Relaxed structures from a DFT study of interstitial H in amorphous In-Zn oxide (In:Zn = 1:5)

They can include metastable forms and reference structures, such as a clean host or a free molecule. Learned potentials proposed many of the starting structures, and made any amorphous part.

A periodic cell (HIn12O78Zn60, charge +1), relaxed in r2SCAN:
151
Lattice="12.1805 0 0 0 12.1805 0 0 0 12.1805" pbc="T T T"
O 4.973 10.432 0.084
Zn 1.162 11.952 0.151
O 9.574 1.338 0.441
O 0.919 1.663 0.81
Zn 5.052 2.645 0.754
O 8.611 7.158 0.936
Zn 8.991 9.1 0.851
Zn 6.57 10.829 1.022
O 4.326 0.865 1.224
Zn 10.55 6.934 1.227
Zn 7.845 1.021 1.253
O 1.046 6.227 1.319
Zn 2.964 6.604 1.282
O 11.229 3.825 1.41
In 1.29 4.106 1.35
O 11.044 8.918 1.429
Zn 3.589 10.159 1.43
Zn 7.732 4.45 1.468
O 4.034 8.209 1.488
O 1.74 10.765 1.53
In 11.144 1.687 1.609
O 6.821 2.648 1.579
O 6.11 5.641 1.634
Zn 0.899 8.997 1.58
O 3.425 3.487 1.662
O 7.355 9.285 1.941
Zn 2.716 1.647 2.021
Zn 7.036 7.309 2.162
O 9.545 11.45 2.628
O 6.854 12.047 2.626
Zn 4.693 4.695 2.717
Zn 4.978 0.12 3.046
O 10.701 6.36 3.079
Zn 10.827 10.027 3.07
Zn 10.508 4.394 3.192
O 3.403 6.028 3.17
Zn 0.46 6.565 3.25
O 8.533 4.156 3.282
O 1.607 8.26 3.29
O 3.894 10.653 3.272
Zn 3.671 7.981 3.424
Zn 1.934 11.228 3.45
Zn 7.072 2.618 3.481
O 1.109 4.207 3.465
O 2.027 1.007 3.684
O 11.043 1.744 3.658
In 7.924 10.435 3.657
Zn 9.49 0.601 4.025
O 7.356 6.928 4.107
O 0.21 10.55 4.104
O 5.73 3.91 4.191
Zn 9.349 7.187 4.206
O 9.5 9.132 4.309
In 0.692 2.503 4.573
Zn 7.301 5.07 4.61
Zn 2.325 5.288 4.622
O 7.976 1.694 4.904
O 4.858 0.409 5.003
O 11.053 4.008 5.136
O 6.558 9.951 5.143
Zn 4.551 10.306 5.11
O 4.368 8.197 5.191
O 0.745 6.531 5.257
In 1.155 8.786 5.288
Zn 6.309 7.942 5.39
Zn 4.524 3.524 5.635
O 9.693 11.762 5.636
O 2.551 10.685 5.738
In 2.899 0.673 5.835
O 2.7 2.772 5.77
In 9.389 2.997 5.765
In 11.744 11.516 5.839
Zn 6.375 0.996 6.026
O 0.635 1.096 6.156
O 3.487 5.196 6.195
O 9.745 6.959 6.159
Zn 9.847 8.985 6.278
O 8.066 4.522 6.391
In 11.461 5.617 6.456
O 11.75 9.416 6.502
Zn 3.651 7.067 6.627
O 5.596 2.597 7.039
Zn 7.039 10.02 7.037
O 2.1 8.165 7.126
O 6.861 7.784 7.289
Zn 2.401 3.965 7.367
O 10.033 2.071 7.519
Zn 2.993 9.933 7.545
O 7.025 12.065 7.486
O 0.504 4.02 7.594
Zn 12.067 2.1 7.686
In 8.378 6.312 7.745
O 4.943 9.899 7.69
O 8.897 9.897 7.739
In 9.169 12.09 7.658
Zn 7.166 3.413 7.782
O 3.521 0.469 7.883
O 11.283 11.732 7.961
O 10.569 5.636 8.387
Zn 11.949 10.011 8.369
Zn 5.015 4.993 8.546
O 4.279 6.722 8.469
Zn 5.301 11.588 8.525
Zn 4.527 2 8.641
Zn 0.959 7.772 8.575
O 3.619 3.712 8.935
O 6.88 5.072 8.863
O 1.645 10.368 8.879
In 5.612 8.259 9.045
Zn 2.124 0.109 9.181
O 0.679 1.41 9.387
O 7.732 2.521 9.444
Zn 12.122 4.694 9.369
Zn 9.665 2.423 9.501
O 11.6 8.55 9.523
O 8.65 7.364 9.617
Zn 8.707 9.346 9.608
O 1.227 6.247 9.709
Zn 11.409 0.127 9.799
O 9.368 0.4 9.765
Zn 10.532 6.968 9.841
O 6.782 9.955 9.752
O 5.331 0.724 9.972
Zn 3.088 6.871 10.032
Zn 7.296 0.774 10.234
O 3.801 8.667 10.298
O 11.057 3.361 10.415
Zn 7.072 3.942 10.568
Zn 2.303 9.82 10.689
H 6.573 10.246 10.653
Zn 3.325 4.098 10.889
Zn 0.571 2.394 11.024
O 6.144 7.264 11.044
O 2.598 11.784 11.027
Zn 8.022 6.676 11.33
O 9.505 9.793 11.323
O 5.277 3.79 11.36
O 1.521 3.962 11.446
Zn 11.491 9.485 11.424
O 11.65 11.489 11.497
Zn 4.419 0.012 11.572
O 10.994 6.256 11.611
Zn 0.736 6.72 11.59
O 3.496 5.954 11.693
Zn 9.513 11.768 11.683
O 8.352 4.699 11.807
O 1.106 8.682 11.803
Zn 10.305 4.388 11.912
Zn 4.914 8.489 11.936
O 7.466 11.982 11.902
Zn 5.403 5.705 12.007

A periodic cell (HIn12O78Zn60, charge +1), relaxed in HSE06:
151
Lattice="12.1805 0 0 0 12.1805 0 0 0 12.1805" pbc="T T T"
O 4.974 10.429 0.086
Zn 1.156 11.942 0.151
O 9.586 1.314 0.465
O 0.908 1.651 0.808
Zn 5.056 2.65 0.775
O 8.614 7.16 0.931
Zn 9.004 9.097 0.856
Zn 6.576 10.827 1.013
O 4.322 0.869 1.221
Zn 10.549 6.939 1.231
Zn 7.842 1.007 1.252
O 1.041 6.228 1.327
Zn 2.957 6.609 1.284
O 11.231 3.837 1.405
In 1.289 4.12 1.365
Zn 3.599 10.157 1.442
Zn 7.717 4.447 1.46
O 4.026 8.208 1.489
O 11.043 8.92 1.451
O 1.747 10.762 1.531
In 11.149 1.717 1.6
O 6.828 2.638 1.589
O 6.103 5.643 1.639
Zn 0.889 9.009 1.575
O 3.42 3.496 1.671
O 7.361 9.282 1.934
Zn 2.708 1.652 2.003
Zn 7.052 7.302 2.166
O 6.844 12.031 2.623
Zn 4.688 4.71 2.734
O 9.518 11.436 2.656
Zn 4.975 0.115 3.05
O 10.697 6.36 3.083
Zn 10.813 10.031 3.094
Zn 10.504 4.395 3.198
O 3.377 6.026 3.175
O 8.529 4.17 3.272
Zn 0.449 6.588 3.252
O 1.595 8.273 3.305
O 3.897 10.649 3.279
Zn 3.654 7.974 3.428
Zn 7.084 2.645 3.49
O 1.103 4.171 3.47
Zn 1.934 11.223 3.451
O 11.061 1.742 3.636
In 7.908 10.423 3.645
O 2.05 1 3.682
Zn 9.51 0.603 4.032
O 7.357 6.93 4.113
O 0.207 10.555 4.116
O 5.73 3.921 4.201
Zn 9.35 7.194 4.217
O 9.484 9.136 4.322
In 0.705 2.467 4.554
Zn 7.312 5.072 4.615
Zn 2.303 5.275 4.627
O 7.994 1.71 4.907
O 4.864 0.413 5.01
O 11.027 4.002 5.139
O 6.57 9.957 5.148
Zn 4.556 10.298 5.109
O 4.377 8.19 5.187
O 0.727 6.526 5.258
In 1.146 8.79 5.29
Zn 6.318 7.954 5.397
Zn 4.526 3.519 5.643
O 2.554 10.693 5.736
O 9.718 11.789 5.654
In 2.913 0.669 5.832
O 2.707 2.756 5.772
In 9.388 2.996 5.79
In 11.751 11.516 5.846
Zn 6.388 0.999 6.027
O 0.638 1.09 6.142
O 3.477 5.188 6.193
O 9.737 6.957 6.171
Zn 9.85 8.984 6.284
O 8.078 4.523 6.404
In 11.444 5.606 6.436
O 11.754 9.419 6.495
Zn 3.643 7.062 6.618
O 5.606 2.599 7.046
Zn 7.04 10.031 7.047
O 2.089 8.162 7.11
O 6.86 7.785 7.301
Zn 2.402 3.952 7.366
O 10.035 2.071 7.524
Zn 2.989 9.926 7.533
O 7.04 12.072 7.492
O 0.504 4.015 7.576
Zn 12.075 2.094 7.676
In 8.371 6.318 7.746
O 4.942 9.9 7.691
O 8.902 9.903 7.742
In 9.184 12.082 7.661
Zn 7.169 3.418 7.793
O 3.517 0.476 7.879
O 11.293 11.732 7.96
O 10.59 5.649 8.367
Zn 11.969 10.013 8.356
Zn 5.007 5.004 8.544
O 4.281 6.732 8.461
Zn 5.288 11.604 8.5
Zn 4.527 2.005 8.639
Zn 0.952 7.75 8.562
O 3.62 3.715 8.944
O 6.874 5.074 8.858
O 1.655 10.37 8.871
In 5.601 8.262 9.04
Zn 2.122 0.109 9.183
Zn 12.116 4.694 9.34
O 0.681 1.417 9.39
Zn 9.662 2.42 9.498
O 7.732 2.523 9.454
O 11.606 8.551 9.504
O 8.659 7.349 9.609
Zn 8.703 9.332 9.608
O 1.234 6.245 9.708
O 6.783 9.928 9.748
Zn 11.414 0.138 9.793
O 9.376 0.401 9.756
Zn 10.54 6.972 9.827
O 5.326 0.718 9.967
Zn 3.097 6.87 10.031
Zn 7.291 0.768 10.224
O 3.8 8.668 10.287
O 11.058 3.369 10.408
Zn 7.068 3.943 10.567
H 6.567 10.238 10.635
Zn 2.3 9.818 10.679
Zn 3.327 4.1 10.903
Zn 0.569 2.41 11.025
O 6.135 7.26 11.042
O 2.593 11.778 11.026
Zn 8.016 6.678 11.327
O 9.507 9.785 11.322
O 5.279 3.792 11.373
Zn 11.49 9.485 11.406
O 1.53 3.956 11.48
O 11.654 11.48 11.478
Zn 4.412 0.003 11.573
O 10.993 6.27 11.606
Zn 0.733 6.718 11.588
O 3.491 5.96 11.695
Zn 9.519 11.765 11.672
O 8.35 4.702 11.805
O 1.1 8.68 11.799
Zn 10.31 4.405 11.898
Zn 4.901 8.49 11.929
O 7.474 11.98 11.893
Zn 5.395 5.707 12.014

A periodic cell (HIn12O78Zn60, charge +1), relaxed in r2SCAN:
151
Lattice="12.1805 0 0 0 12.1805 0 0 0 12.1805" pbc="T T T"
O 4.953 10.442 0.127
Zn 1.16 11.947 0.183
O 9.554 1.347 0.459
Zn 5.037 2.662 0.749
O 0.908 1.671 0.814
Zn 8.987 9.118 0.887
O 8.619 7.174 0.972
Zn 6.551 10.853 1.058
O 4.315 0.891 1.225
Zn 7.826 1.045 1.274
O 1.03 6.243 1.325
Zn 2.947 6.611 1.286
Zn 10.563 6.947 1.26
O 11.216 3.842 1.419
In 1.279 4.119 1.353
Zn 7.717 4.465 1.481
O 4.012 8.223 1.541
O 11.046 8.934 1.457
Zn 3.614 10.185 1.52
In 11.134 1.706 1.61
O 6.799 2.668 1.598
O 6.096 5.664 1.646
Zn 0.905 8.989 1.611
O 1.748 10.763 1.57
O 3.404 3.497 1.667
Zn 2.704 1.658 2.035
O 7.34 9.3 1.964
Zn 7.033 7.321 2.182
Zn 4.689 4.695 2.716
O 9.534 11.442 2.65
O 6.851 12.069 2.656
Zn 4.993 0.255 3.088
O 10.713 6.37 3.112
Zn 10.816 10.031 3.102
Zn 10.486 4.405 3.202
O 3.356 5.98 3.18
O 8.52 4.178 3.292
Zn 0.489 6.488 3.292
O 1.598 8.239 3.325
O 3.921 10.799 3.327
Zn 7.039 2.639 3.505
O 1.076 4.241 3.471
Zn 3.636 7.894 3.453
Zn 1.915 11.256 3.48
O 1.969 1.035 3.684
O 11.007 1.764 3.658
In 7.901 10.445 3.684
Zn 9.462 0.612 4.029
O 7.364 6.948 4.125
O 0.211 10.534 4.147
O 5.726 3.957 4.203
Zn 9.358 7.195 4.232
O 9.478 9.146 4.345
In 0.641 2.526 4.584
Zn 7.295 5.089 4.632
Zn 2.357 5.21 4.683
O 4.827 0.968 4.902
O 7.971 1.717 4.915
Zn 4.485 10.167 5.09
O 11.045 4.015 5.156
O 4.372 8.138 5.194
O 6.493 9.984 5.156
O 0.758 6.504 5.31
In 1.098 8.748 5.306
Zn 6.322 7.94 5.417
Zn 4.513 3.376 5.577
O 2.621 10.731 5.743
O 9.669 11.781 5.652
In 2.887 0.718 5.815
O 2.61 2.83 5.754
In 9.381 3.005 5.78
In 11.715 11.522 5.863
Zn 6.362 1.052 6.051
O 0.614 1.096 6.165
O 9.741 6.973 6.191
O 3.545 5.174 6.251
Zn 9.82 8.994 6.316
O 8.074 4.539 6.409
In 11.447 5.613 6.495
O 11.729 9.422 6.536
Zn 3.619 7.057 6.656
O 5.582 2.655 7.109
O 2.094 8.198 7.13
Zn 7.003 10.033 7.053
O 6.859 7.81 7.309
Zn 2.383 3.975 7.387
O 10.014 2.082 7.541
O 6.992 12.087 7.469
O 0.484 4.027 7.627
Zn 2.985 9.965 7.56
Zn 12.054 2.104 7.701
O 4.934 9.905 7.715
In 9.143 12.111 7.675
Zn 7.182 3.438 7.806
In 8.367 6.324 7.774
O 8.865 9.922 7.76
O 3.511 0.498 7.871
O 11.258 11.745 7.984
Zn 4.976 4.981 8.409
O 10.548 5.64 8.422
Zn 11.929 10.033 8.402
O 4.276 6.738 8.489
Zn 5.288 11.604 8.539
Zn 0.958 7.805 8.592
Zn 4.512 2.019 8.679
O 6.838 5.106 8.857
O 1.635 10.381 8.892
O 3.588 3.722 8.954
In 5.607 8.264 9.079
Zn 2.121 0.126 9.186
O 0.667 1.414 9.4
Zn 12.117 4.704 9.404
Zn 9.654 2.436 9.528
O 7.723 2.548 9.476
O 11.593 8.568 9.55
O 8.637 7.387 9.641
Zn 8.691 9.369 9.633
O 1.218 6.272 9.716
Zn 11.392 0.142 9.825
O 9.345 0.411 9.785
O 6.768 9.98 9.772
Zn 10.521 6.987 9.859
O 5.314 0.73 9.99
Zn 3.086 6.879 10.042
Zn 7.278 0.808 10.271
O 3.791 8.679 10.325
O 11.048 3.367 10.443
Zn 7.045 3.996 10.56
Zn 2.294 9.834 10.709
H 6.565 10.268 10.675
Zn 3.315 4.122 10.89
Zn 0.57 2.4 11.036
O 2.582 11.797 11.037
O 6.14 7.3 11.082
O 5.263 3.811 11.371
O 1.505 3.984 11.447
Zn 8.022 6.707 11.365
O 9.492 9.807 11.35
Zn 11.479 9.501 11.46
O 11.639 11.507 11.524
Zn 4.401 0.015 11.595
O 10.982 6.278 11.63
Zn 0.724 6.742 11.597
O 3.489 5.973 11.709
Zn 9.492 11.779 11.706
O 8.334 4.725 11.818
O 1.097 8.7 11.827
Zn 10.288 4.411 11.924
O 7.444 12 11.926
Zn 5.399 5.724 12.012
Zn 4.888 8.505 11.973

A periodic cell (HIn12O78Zn60, charge +1), relaxed in HSE06:
151
Lattice="12.1805 0 0 0 12.1805 0 0 0 12.1805" pbc="T T T"
O 4.954 10.439 0.126
Zn 1.153 11.94 0.181
O 9.568 1.323 0.484
O 0.897 1.661 0.814
Zn 5.039 2.666 0.773
Zn 8.998 9.118 0.888
O 8.617 7.179 0.961
Zn 6.558 10.849 1.045
O 4.31 0.893 1.222
Zn 7.825 1.032 1.271
O 1.026 6.237 1.329
Zn 2.94 6.614 1.287
Zn 10.553 6.954 1.26
O 11.218 3.849 1.414
In 1.279 4.127 1.366
Zn 7.701 4.458 1.479
O 4.002 8.221 1.535
O 11.04 8.935 1.479
Zn 3.611 10.18 1.517
In 11.139 1.73 1.605
O 6.805 2.656 1.611
Zn 0.89 9.006 1.607
O 1.746 10.765 1.573
O 3.401 3.504 1.679
O 6.09 5.665 1.653
Zn 2.698 1.661 2.023
O 7.346 9.298 1.958
Zn 7.05 7.315 2.187
O 6.846 12.052 2.649
Zn 4.684 4.71 2.737
O 9.513 11.432 2.68
Zn 4.991 0.23 3.085
O 10.701 6.367 3.111
Zn 10.804 10.036 3.127
Zn 10.484 4.401 3.208
O 3.335 5.984 3.181
O 8.516 4.185 3.287
Zn 0.468 6.512 3.281
O 1.582 8.248 3.334
O 3.922 10.773 3.323
Zn 7.048 2.659 3.517
O 1.065 4.207 3.474
Zn 3.619 7.898 3.452
Zn 1.921 11.247 3.488
O 11.028 1.763 3.641
O 1.992 1.027 3.687
In 7.889 10.435 3.67
Zn 9.488 0.614 4.042
O 7.363 6.947 4.133
O 5.725 3.963 4.217
Zn 9.356 7.203 4.242
O 0.21 10.535 4.162
O 9.463 9.149 4.357
In 0.659 2.494 4.57
Zn 7.306 5.088 4.637
Zn 2.323 5.213 4.675
O 4.844 0.902 4.915
O 7.992 1.731 4.919
Zn 4.497 10.173 5.089
O 11.026 4.005 5.161
O 4.379 8.142 5.186
O 6.511 9.988 5.16
O 0.725 6.505 5.302
In 1.077 8.739 5.303
Zn 6.329 7.955 5.422
Zn 4.515 3.417 5.609
O 2.63 10.752 5.74
O 9.702 11.804 5.67
In 2.912 0.721 5.814
O 2.627 2.815 5.761
In 9.38 3.005 5.805
In 11.73 11.523 5.872
Zn 6.378 1.059 6.049
O 0.618 1.096 6.155
O 3.512 5.18 6.235
O 9.733 6.97 6.2
Zn 9.822 8.996 6.319
O 8.084 4.54 6.423
In 11.429 5.601 6.476
O 11.731 9.424 6.529
Zn 3.618 7.059 6.645
O 5.592 2.659 7.11
O 2.081 8.194 7.108
Zn 7.004 10.049 7.063
O 6.854 7.806 7.32
Zn 2.386 3.971 7.388
O 10.018 2.082 7.545
Zn 2.978 9.96 7.538
O 7.009 12.097 7.479
O 0.486 4.027 7.61
Zn 12.063 2.103 7.692
O 4.931 9.909 7.716
In 9.159 12.102 7.677
Zn 7.182 3.444 7.819
In 8.361 6.332 7.774
O 8.867 9.928 7.761
O 3.51 0.51 7.873
O 11.268 11.742 7.983
O 10.567 5.654 8.402
Zn 11.951 10.033 8.389
Zn 4.982 5 8.459
O 4.275 6.749 8.48
Zn 5.27 11.624 8.511
Zn 0.953 7.781 8.577
Zn 4.516 2.028 8.676
O 6.847 5.105 8.864
O 1.647 10.383 8.881
O 3.595 3.732 8.962
In 5.593 8.273 9.071
Zn 2.119 0.126 9.188
O 0.668 1.422 9.403
Zn 12.109 4.707 9.376
Zn 9.652 2.432 9.522
O 7.724 2.547 9.485
O 11.602 8.567 9.531
O 8.646 7.374 9.633
Zn 8.684 9.356 9.633
O 1.225 6.27 9.717
Zn 11.396 0.151 9.817
O 9.354 0.412 9.774
Zn 10.528 6.993 9.847
O 6.767 9.953 9.768
O 5.31 0.726 9.986
Zn 3.093 6.878 10.044
Zn 7.273 0.797 10.257
O 3.789 8.679 10.314
O 11.047 3.375 10.434
Zn 7.049 3.985 10.572
Zn 2.29 9.831 10.697
H 6.552 10.261 10.657
Zn 3.317 4.121 10.908
Zn 0.564 2.414 11.039
O 2.577 11.79 11.037
O 6.128 7.292 11.075
O 9.494 9.801 11.347
O 5.267 3.811 11.385
Zn 8.011 6.706 11.358
Zn 11.479 9.503 11.44
O 1.516 3.973 11.479
O 11.645 11.498 11.504
Zn 4.395 0.008 11.594
O 10.98 6.288 11.625
Zn 0.718 6.743 11.597
O 3.486 5.976 11.709
Zn 9.498 11.778 11.692
O 8.333 4.725 11.823
O 1.09 8.701 11.824
Zn 10.293 4.424 11.913
O 7.452 11.998 11.917
Zn 5.391 5.724 12.023
Zn 4.877 8.506 11.964

A periodic cell (HIn12O78Zn60, charge +1), relaxed in r2SCAN:
151
Lattice="12.1805 0 0 0 12.1805 0 0 0 12.1805" pbc="T T T"
O 4.874 10.515 0.267
Zn 1.17 11.967 0.275
O 9.46 1.418 0.37
O 0.899 1.773 0.739
Zn 4.991 2.707 0.746
Zn 8.993 9.146 0.912
Zn 6.626 10.892 0.886
Zn 7.704 1.125 1.11
O 8.687 7.194 1.053
In 1.24 4.158 1.202
O 1.097 6.274 1.235
Zn 10.655 6.973 1.234
O 4.272 0.95 1.279
O 11.194 3.891 1.32
Zn 2.988 6.687 1.299
O 11.056 8.978 1.396
In 11.078 1.756 1.458
Zn 7.716 4.462 1.511
O 6.742 2.71 1.625
O 3.355 3.572 1.593
O 4.138 8.216 1.608
O 6.109 5.665 1.676
Zn 0.927 9.049 1.682
O 1.833 10.812 1.664
Zn 3.694 10.159 1.756
O 7.29 9.339 1.91
Zn 2.656 1.742 2.025
Zn 7.002 7.363 2.158
O 9.498 11.45 2.602
O 6.804 12.096 2.569
Zn 4.694 4.693 2.718
Zn 4.987 0.284 3.121
Zn 10.491 4.411 3.139
O 10.814 6.363 3.064
Zn 10.769 10.054 3.08
Zn 0.607 6.346 3.248
O 8.54 4.152 3.319
O 1.048 4.267 3.329
O 3.386 5.969 3.26
O 1.651 8.167 3.302
O 10.909 1.896 3.501
Zn 7.065 2.57 3.524
O 1.879 1.086 3.635
Zn 3.7 7.874 3.55
In 7.846 10.503 3.621
O 3.938 10.832 3.591
Zn 1.878 11.233 3.599
Zn 9.596 0.56 4.032
O 7.404 6.954 4.069
Zn 9.399 7.156 4.121
O 0.161 10.374 4.109
O 5.762 3.939 4.183
O 9.396 9.124 4.231
In 0.503 2.612 4.469
Zn 7.286 5.114 4.605
Zn 2.462 5.063 4.729
O 7.998 1.627 4.924
O 4.833 1.057 4.957
O 11.063 4.035 5.154
O 4.515 8.252 5.233
In 0.951 8.563 5.245
O 0.896 6.359 5.293
O 6.715 10.084 5.346
Zn 4.691 10.293 5.312
Zn 6.486 8.036 5.398
O 2.609 3.108 5.577
Zn 4.626 3.38 5.614
O 10.004 11.783 5.619
In 2.783 0.951 5.654
In 9.384 2.995 5.701
O 2.065 11.103 5.785
O 9.898 6.93 6.046
In 12.069 11.458 5.964
O 0.563 1.327 6.122
Zn 9.758 9.022 6.136
Zn 6.372 1.026 6.175
O 8.065 4.485 6.391
O 3.788 5.223 6.418
In 11.566 5.601 6.514
O 11.689 9.283 6.564
Zn 3.723 7.172 6.687
O 2.125 8.254 6.997
O 7.066 7.527 7.144
O 5.584 2.633 7.182
Zn 2.77 10.073 7.341
Zn 6.955 10.33 7.318
O 4.617 10.671 7.317
Zn 2.431 4.015 7.39
O 10.039 2.185 7.526
O 7.254 0.114 7.639
In 9.356 0.055 7.554
In 8.606 6.214 7.625
H 3.905 12.088 7.619
Zn 12.052 2.244 7.713
O 0.561 4.146 7.72
O 3.27 0.69 7.772
Zn 7.183 3.475 7.845
O 9.087 9.946 7.793
O 11.426 11.706 8.003
Zn 4.893 4.981 8.188
Zn 11.065 9.872 8.348
O 10.577 5.709 8.417
O 4.406 6.854 8.531
Zn 1.002 8.302 8.653
Zn 4.554 1.909 8.757
O 3.617 3.651 8.941
O 6.754 5.194 8.882
O 1.643 10.261 8.923
In 6.282 7.553 9.116
Zn 1.97 0.035 9.176
O 6.649 9.658 9.18
O 0.657 1.448 9.359
Zn 4.933 10.573 9.352
O 7.664 2.544 9.49
Zn 0.13 4.844 9.531
Zn 9.616 2.435 9.564
O 1.302 6.608 9.647
O 8.543 7.376 9.648
O 9.441 0.428 9.71
O 11.491 8.678 9.704
Zn 8.542 9.443 9.686
Zn 11.452 0.103 9.845
Zn 7.144 0.623 9.843
O 5.138 0.382 9.88
Zn 10.498 7.044 9.85
Zn 3.191 7.187 9.985
O 3.942 9.038 10.275
O 11.044 3.419 10.381
Zn 6.988 4.001 10.565
Zn 3.308 4.291 10.782
Zn 2.272 9.908 10.801
Zn 0.562 2.44 10.97
O 2.516 11.88 11.046
O 1.44 4.126 11.238
O 6.221 7.3 11.253
O 5.211 3.852 11.378
O 9.376 9.894 11.361
Zn 8.128 6.687 11.471
Zn 0.773 6.878 11.54
Zn 11.439 9.602 11.542
O 3.504 6.146 11.628
O 11.015 6.308 11.587
O 11.626 11.592 11.615
Zn 9.379 11.871 11.603
Zn 4.339 0.061 11.674
O 7.337 12.113 11.739
Zn 10.267 4.446 11.843
O 8.308 4.719 11.829
Zn 4.962 8.632 11.947
O 1.124 8.802 11.899
Zn 5.36 5.734 12.077

A periodic cell (HIn12O78Zn60, charge +1), relaxed in HSE06:
151
Lattice="12.1805 0 0 0 12.1805 0 0 0 12.1805" pbc="T T T"
O 4.876 10.511 0.27
Zn 1.158 11.967 0.272
O 9.475 1.396 0.396
O 0.888 1.771 0.741
Zn 4.994 2.712 0.77
Zn 8.999 9.142 0.908
Zn 6.618 10.894 0.897
O 8.693 7.192 1.04
Zn 7.711 1.111 1.126
In 1.24 4.166 1.209
O 1.093 6.269 1.237
Zn 10.658 6.979 1.235
O 4.267 0.953 1.278
O 11.199 3.902 1.314
Zn 2.982 6.687 1.301
O 11.052 8.982 1.406
In 11.083 1.787 1.453
Zn 7.703 4.458 1.502
O 6.75 2.699 1.635
O 3.349 3.583 1.6
O 4.118 8.22 1.608
O 6.103 5.669 1.674
Zn 0.917 9.058 1.681
O 1.825 10.815 1.665
Zn 3.688 10.162 1.755
O 7.299 9.334 1.906
Zn 2.653 1.75 2.018
Zn 7.027 7.353 2.162
O 9.476 11.44 2.631
O 6.797 12.078 2.581
Zn 4.696 4.714 2.735
Zn 4.981 0.274 3.127
Zn 10.492 4.408 3.145
O 10.815 6.357 3.063
Zn 10.761 10.059 3.094
Zn 0.607 6.344 3.248
O 8.539 4.167 3.308
O 1.035 4.251 3.331
O 3.367 5.968 3.268
O 1.635 8.17 3.313
O 10.921 1.896 3.483
Zn 7.08 2.605 3.534
O 1.888 1.093 3.637
Zn 3.682 7.872 3.552
In 7.838 10.486 3.612
O 3.934 10.823 3.595
Zn 1.876 11.238 3.599
Zn 9.604 0.568 4.034
O 7.414 6.95 4.073
Zn 9.41 7.159 4.127
O 0.16 10.375 4.117
O 5.764 3.954 4.196
O 9.39 9.122 4.235
In 0.5 2.597 4.458
Zn 7.302 5.114 4.614
Zn 2.448 5.055 4.737
O 8.018 1.653 4.928
O 4.83 1.057 4.962
O 11.053 4.019 5.161
O 4.522 8.24 5.228
In 0.936 8.557 5.243
O 0.88 6.359 5.297
O 6.724 10.073 5.339
Zn 4.701 10.277 5.311
Zn 6.491 8.028 5.401
In 2.786 0.958 5.647
O 2.619 3.104 5.583
Zn 4.629 3.38 5.622
O 10.023 11.81 5.629
In 9.389 2.994 5.734
O 2.055 11.133 5.781
O 9.911 6.928 6.05
In 12.072 11.466 5.96
O 0.562 1.335 6.109
Zn 9.768 9.024 6.132
Zn 6.381 1.036 6.17
O 8.086 4.488 6.41
O 3.774 5.223 6.428
In 11.562 5.585 6.503
O 11.694 9.291 6.552
Zn 3.719 7.177 6.688
O 2.118 8.263 6.977
O 7.074 7.499 7.144
O 5.593 2.634 7.184
Zn 2.748 10.086 7.324
Zn 6.975 10.335 7.312
O 4.601 10.672 7.309
Zn 2.433 4.006 7.396
O 10.042 2.18 7.535
O 7.274 0.11 7.622
In 9.366 0.054 7.556
In 8.624 6.222 7.616
H 3.895 12.085 7.609
Zn 12.06 2.237 7.709
O 0.559 4.146 7.711
O 3.27 0.686 7.765
O 9.094 9.948 7.789
Zn 7.175 3.49 7.858
O 11.431 11.713 7.995
Zn 4.873 4.988 8.199
Zn 11.071 9.88 8.331
O 10.584 5.716 8.399
O 4.414 6.868 8.528
Zn 1.006 8.302 8.646
Zn 4.555 1.9 8.746
O 6.736 5.189 8.892
O 1.641 10.264 8.918
O 3.615 3.645 8.952
In 6.293 7.534 9.107
Zn 1.974 0.04 9.178
O 6.646 9.633 9.158
Zn 4.936 10.558 9.33
O 0.656 1.448 9.365
O 7.664 2.543 9.495
Zn 0.124 4.847 9.514
Zn 9.614 2.43 9.562
O 1.308 6.614 9.645
O 8.547 7.361 9.636
O 9.445 0.424 9.706
O 11.49 8.683 9.685
Zn 8.536 9.429 9.678
Zn 11.451 0.109 9.838
Zn 10.504 7.051 9.838
O 5.142 0.374 9.879
Zn 7.144 0.627 9.862
Zn 3.204 7.187 9.987
O 3.93 9.042 10.278
O 11.043 3.424 10.377
Zn 6.983 3.993 10.569
Zn 3.311 4.283 10.8
Zn 2.264 9.913 10.795
Zn 0.561 2.454 10.969
O 2.508 11.881 11.048
O 6.217 7.299 11.239
O 1.444 4.126 11.259
O 5.213 3.85 11.394
O 9.371 9.884 11.353
Zn 8.12 6.679 11.465
Zn 0.774 6.881 11.537
Zn 11.434 9.599 11.532
O 3.503 6.146 11.631
O 11.016 6.32 11.577
O 11.624 11.581 11.601
Zn 9.386 11.866 11.601
Zn 4.331 0.049 11.674
Zn 10.274 4.461 11.833
O 8.309 4.717 11.825
O 7.349 12.109 11.75
Zn 4.947 8.629 11.943
O 1.116 8.803 11.897
Zn 5.358 5.738 12.074
